Relaxed structures: In0.8125Ga0.1875As/AlAs0.6875Sb0.3125 on In0.625Al0.375As(001)

Each layer is strained to the substrate's lattice, and an alloy is one quasirandom cell.

A superlattice of the two layers (Al24As42Ga5In19Sb6), relaxed in r2SCAN:
96
Lattice="8.3835 0 0 0 8.3835 0 0 0 35.3928" pbc="T T T"
Ga 4.192 4.224 0.729
In 4.216 8.347 0.684
In 8.382 4.211 0.763
In 8.351 8.356 0.75
As 2.204 4.201 2.174
As 6.181 4.288 2.23
As 2.12 8.378 2.244
As 6.252 8.274 2.344
In 2.147 2.123 3.765
In 6.243 2.125 3.757
Ga 6.237 6.244 3.771
In 2.131 6.263 3.779
As 8.279 6.273 5.183
As 0.002 2.096 5.26
As 4.283 6.195 5.31
As 4.197 2.191 5.394
Ga 4.215 4.21 6.807
In 8.372 4.205 6.797
In 4.209 8.366 6.82
In 8.364 8.36 6.806
As 2.199 4.206 8.251
As 6.194 4.192 8.276
As 6.28 0.002 8.399
As 2.103 8.378 8.374
In 2.143 2.141 9.909
In 6.251 2.137 9.909
In 2.14 6.251 9.902
In 6.249 6.25 9.902
As 8.375 2.111 11.432
As 8.383 6.273 11.405
As 4.198 6.198 11.538
As 4.213 2.197 11.566
Ga 4.222 4.217 13.009
In 8.352 4.208 12.996
In 4.209 8.373 13.027
In 8.36 8.367 12.983
As 2.19 4.197 14.397
As 2.081 0.005 14.536
As 6.195 4.284 14.534
As 6.296 8.285 14.625
In 2.114 2.155 16.024
In 2.107 6.239 16.023
In 6.268 2.116 16.057
Ga 6.27 6.262 16.057
As 8.303 6.242 17.515
As 4.266 6.261 17.543
As 0.015 2.14 17.607
As 4.174 2.122 17.641
Al 0.07 8.365 18.84
Al 4.115 8.363 18.872
Al 4.202 4.213 18.978
Al 8.369 4.212 18.976
As 2.096 4.218 20.333
As 2.088 8.355 20.28
As 6.284 4.202 20.376
Sb 6.29 8.377 20.356
Al 2.093 2.079 21.658
Al 2.1 6.304 21.712
Al 6.286 2.192 21.811
Al 6.28 6.194 21.839
As 0.044 2.093 23.092
As 4.143 2.093 23.099
As 0.039 6.292 23.119
As 4.15 6.292 23.161
Al 0.112 4.187 24.434
Al 0.014 0.007 24.489
Al 4.176 0.03 24.526
Al 4.071 4.165 24.474
As 2.075 0.023 25.898
As 6.309 0.034 25.884
As 2.069 4.165 25.909
Sb 6.305 4.171 25.915
Al 2.084 6.279 27.221
Al 2.002 2.099 27.317
Al 6.295 6.412 27.333
Al 6.401 1.986 27.427
Sb 4.162 2.088 28.849
As 0.049 2.082 28.868
Sb 0.04 6.299 28.878
Sb 4.148 6.287 28.86
Al 4.044 0.006 30.428
Al 0.132 0.105 30.368
Al 0.013 4.087 30.366
Al 4.188 4.175 30.458
Sb 6.285 0.017 31.822
As 2.076 4.158 31.804
As 6.314 4.159 31.779
As 2.084 0.027 31.907
Al 2.085 6.246 33.191
Al 6.298 6.161 33.235
Al 2.108 2.133 33.27
Al 6.275 2.208 33.295
As 0.009 6.265 34.541
As 8.378 2.109 34.595
As 4.183 6.163 34.566
As 4.198 2.214 34.659
